Relaxed structures: P4/mmm TiAl(110) on Pm-3m LaAlO3(110)

4 cells of TiAl(110) on 3 of LaAlO3(110), with [1-10] along [001]; the film is strained by −1.4% and −4.9% in the plane and +3.4% along its normal. The learned potential PET-MAD placed the film on the substrate, for up to three pairs of terminations. DFT then relaxed up to 6 Å on each side of the interface, with the rest of the substrate held and the rest of the film rigid, and the same atoms of each slab alone.

The strained slab of P4/mmm TiAl(110) alone (24 Al and 24 Ti atoms), relaxed in r2SCAN+rVV10:
48
Lattice="3.7748 0 0 0 16.0153 0 0 0 24" pbc="T T F"
Al 0.009 0.688 6.9
Ti 1.896 2.69 6.916
Al 0.009 4.692 6.9
Ti 1.896 6.694 6.916
Al 0.009 8.696 6.9
Ti 1.896 10.698 6.916
Al 0.009 12.699 6.9
Ti 1.896 14.701 6.916
Al 1.897 0.688 8.894
Ti 0.009 2.69 8.94
Al 1.897 4.692 8.894
Ti 0.009 6.694 8.94
Al 1.897 8.696 8.894
Ti 0.009 10.698 8.94
Al 1.897 12.7 8.894
Ti 0.009 14.702 8.94
Al 0.01 0.688 10.968
Ti 1.897 2.69 10.976
Al 0.01 4.692 10.968
Ti 1.897 6.694 10.976
Al 0.01 8.696 10.968
Ti 1.897 10.698 10.976
Al 0.01 12.7 10.968
Ti 1.897 14.702 10.976
Al 1.898 0.688 13.017
Ti 0.011 2.691 13.009
Al 1.898 4.692 13.017
Ti 0.011 6.694 13.009
Al 1.898 8.696 13.017
Ti 0.011 10.698 13.009
Al 1.898 12.699 13.017
Ti 0.011 14.702 13.009
Al 0.011 0.688 15.076
Ti 1.899 2.689 15.053
Al 0.011 4.691 15.076
Ti 1.899 6.693 15.053
Al 0.011 8.695 15.076
Ti 1.899 10.697 15.053
Al 0.011 12.699 15.076
Ti 1.899 14.701 15.053
Al 1.895 0.687 17.077
Ti 0.007 2.691 17.085
Al 1.895 4.691 17.077
Ti 0.007 6.694 17.085
Al 1.895 8.695 17.077
Ti 0.007 10.698 17.085
Al 1.895 12.699 17.077
Ti 0.007 14.702 17.085
